Relaxed structures from a DFT study of a free-standing (100) film of 8 cation layers cut from tetragonal (P42/nmc) ZrO2; indexed on a 3.6 × 3.6 × 5.2 Å cell, with 3 H2O taken up on each face per 37 Å² cell

They can include metastable forms, forms that only their symmetry keeps from distorting, and reference structures, such as a clean host or a free molecule. Many lattices were held, and may come from another functional. Learned potentials proposed many of the starting structures, and made any amorphous part.

A film (12 H, 38 O and 16 Zr atoms), relaxed in r2SCAN+rVV10:
66
Lattice="5.2038 0 0 0 7.1895 0 0 0 31.9" pbc="T T F"
H 2.571 7.074 7.025
H 4.11 3.871 7.101
O 5.014 4.205 7.195
H 1.347 3.424 7.278
H 2.26 2.117 7.567
O 2.228 3.126 7.626
O 2.385 0.466 7.766
H 4.995 4.764 7.993
H 4.538 2.06 8.731
O 4.025 2.156 9.538
O 1.073 5.33 9.509
O 3.59 5.342 9.609
Zr 2.234 7.024 9.731
O 1.396 1.747 9.913
Zr 2.286 3.613 9.862
Zr 4.866 5.375 11.198
O 3.535 0.12 11.335
Zr 5.103 1.773 11.429
O 3.507 3.54 11.509
O 0.885 3.695 11.478
O 0.901 7.035 11.484
O 1.463 1.794 13.133
O 4.146 5.465 13.169
O 4.074 1.747 13.286
Zr 2.523 3.579 13.35
Zr 2.55 7.183 13.279
O 1.596 5.377 13.452
O 1.029 0.045 15.007
Zr 5.161 1.791 15.033
O 3.631 3.63 15.047
Zr 5.194 5.396 14.965
O 1.021 3.543 15.079
O 3.638 7.146 15.064
O 4.162 1.832 16.834
O 4.169 5.346 16.849
O 1.575 5.435 16.818
O 1.567 1.744 16.89
Zr 2.608 3.583 16.931
Zr 2.638 7.188 16.865
O 1.001 3.602 18.446
Zr 0.075 5.4 18.546
O 3.728 0.04 18.611
Zr 0.047 1.796 18.618
O 3.655 3.514 18.728
O 1.134 7.184 18.762
O 1.696 1.941 20.414
O 1.714 5.283 20.419
O 4.295 5.437 20.388
Zr 2.7 0.014 20.467
O 4.266 1.669 20.561
Zr 2.934 3.601 20.699
O 1.203 0.04 21.983
Zr 0.311 5.363 22.034
Zr 0.363 1.951 22.168
O 4.209 3.635 22.289
O 1.523 3.646 22.387
O 3.781 6.83 22.359
H 3.259 6.914 23.162
H 2.817 4.218 23.903
O 0.219 1.323 24.133
O 0.371 5.852 24.271
H 0.34 6.86 24.329
H 1.252 5.555 24.617
O 2.794 4.781 24.698
H 3.698 5.114 24.795
H 0.038 1.904 24.875

A film (12 H, 38 O and 16 Zr atoms), relaxed in r2SCAN+rVV10:
66
Lattice="5.2038 0 0 0 7.1895 0 0 0 31.8" pbc="T T F"
H 2.569 0.113 6.997
H 4.124 3.317 7.076
O 5.028 2.984 7.17
H 1.364 3.762 7.253
H 2.274 5.069 7.541
O 2.244 4.06 7.6
O 2.389 6.721 7.74
H 5.009 2.423 7.967
H 4.56 5.127 8.709
O 1.091 1.86 9.486
O 4.039 5.038 9.512
O 3.609 1.842 9.586
Zr 2.249 0.162 9.705
Zr 2.304 3.573 9.837
O 1.413 5.436 9.89
Zr 4.883 1.811 11.178
O 3.55 7.066 11.314
Zr 5.117 5.413 11.407
O 0.914 0.15 11.452
O 0.904 3.492 11.462
O 3.524 3.648 11.483
O 4.161 1.724 13.146
O 1.475 5.402 13.114
Zr 2.571 0.005 13.252
Zr 2.526 3.607 13.319
O 4.089 5.433 13.261
O 1.613 1.802 13.428
O 3.638 0.035 15.036
Zr 5.199 1.787 14.955
O 1.021 3.643 15.032
O 3.638 3.559 15.025
Zr 5.17 5.404 15.011
O 1.04 7.146 15.015
Zr 2.621 0.012 16.845
O 1.574 1.789 16.807
O 4.192 1.813 16.82
O 4.17 5.38 16.818
Zr 2.616 3.586 16.872
O 1.587 5.404 16.855
O 1.087 0.003 18.646
O 3.694 0.018 18.613
Zr 0.035 1.801 18.594
O 1.065 3.593 18.576
O 3.677 3.584 18.645
Zr 0.054 5.39 18.582
O 1.662 1.819 20.347
Zr 2.678 0.006 20.439
O 1.662 5.371 20.376
O 4.238 5.409 20.42
O 4.225 1.793 20.47
Zr 2.724 3.584 20.512
O 1.228 0.015 22.069
O 1.251 3.581 22.13
Zr 0.245 5.381 22.107
Zr 0.22 1.801 22.166
O 3.886 3.635 22.333
O 3.838 7.116 22.302
H 3.326 0.011 23.113
H 3.367 3.754 23.184
O 5.148 1.62 24.129
O 0.215 5.522 24.162
H 0.235 6.434 24.49
O 2.849 4.267 24.641
H 1.994 4.738 24.633
H 4.948 2.273 24.803
H 3.562 4.909 24.801

A film (12 H, 38 O and 16 Zr atoms), relaxed in r2SCAN+rVV10:
66
Lattice="5.2038 0 0 0 7.1895 0 0 0 31.7" pbc="T T F"
H 2.597 7.078 7.005
H 4.136 3.876 7.079
H 1.375 3.424 7.248
O 5.041 4.209 7.163
H 2.285 2.117 7.541
O 2.254 3.126 7.598
O 2.404 0.47 7.744
H 5.032 4.767 7.963
H 4.565 2.063 8.704
O 4.053 2.167 9.511
O 1.092 5.326 9.482
O 3.61 5.348 9.584
Zr 2.251 7.025 9.708
Zr 2.309 3.616 9.832
O 1.421 1.753 9.892
Zr 4.884 5.377 11.174
O 3.554 0.125 11.31
Zr 5.12 1.777 11.406
O 0.916 7.036 11.448
O 3.527 3.543 11.48
O 0.911 3.699 11.464
O 1.477 1.784 13.11
O 4.162 5.468 13.142
O 4.091 1.759 13.258
Zr 2.521 3.582 13.309
Zr 2.574 7.185 13.252
O 1.614 5.39 13.43
O 1.037 0.042 15.022
Zr 5.164 1.781 15.017
O 1.013 3.546 15.021
O 3.635 3.632 15.022
Zr 5.196 5.406 14.951
O 3.631 7.16 15.032
O 4.159 1.795 16.817
Zr 2.609 3.601 16.849
O 1.564 5.386 16.805
O 4.182 5.4 16.814
O 1.574 1.8 16.851
Zr 2.609 7.18 16.856
Zr 0.037 1.792 18.592
O 1.074 3.594 18.623
O 3.68 3.606 18.612
Zr 0.027 5.392 18.582
O 1.062 7.185 18.594
O 3.675 7.184 18.632
O 1.647 5.393 20.337
O 1.637 1.79 20.361
O 4.207 1.817 20.43
Zr 2.668 3.592 20.442
O 4.204 5.381 20.453
Zr 2.695 7.181 20.487
O 1.203 7.171 22.039
Zr 0.232 1.774 22.125
O 1.215 3.605 22.068
Zr 0.2 5.381 22.131
O 3.834 0.022 22.344
O 3.831 3.555 22.344
H 3.249 3.571 23.112
H 3.301 7.169 23.193
O 0.41 1.789 24.133
O 0.135 5.409 24.143
H 1.898 0.641 24.63
H 1.799 6.331 24.577
O 2.472 7.037 24.645
H 0.296 2.574 24.677
H 4.765 5.952 24.695
